Relaxed point defects in Pt2SnSb (P-6m2)

Each is one defect in a periodic cell, named by the atoms that it adds and removes. Nearby atoms may have rearranged, and its site needn't be the most stable one. Unless it was free, the lattice is the bulk crystal's, which may come from another functional.

One interstitial H atom (HPt6Sb3Sn3), relaxed in r2SCAN with the lattice free:
13
Lattice="-0.0001 0.0001 5.4808 6.3602 3.5155 0.0001 -0.1333 7.2659 -0.0001" pbc="T T T"
H 2.788 3.069 0.031
Sn 6.172 5.863 0.031
Sn 1.925 6.008 0.031
Sn 4.4 9.327 0.031
Pt 1.876 3.596 1.427
Pt 4.07 7.036 1.414
Pt 6.219 10.758 1.414
Sb 4.142 4.644 2.772
Sb 6.183 8.297 2.772
Sb 1.967 8.375 2.772
Pt 1.876 3.596 4.116
Pt 4.07 7.036 4.129
Pt 6.219 10.758 4.129
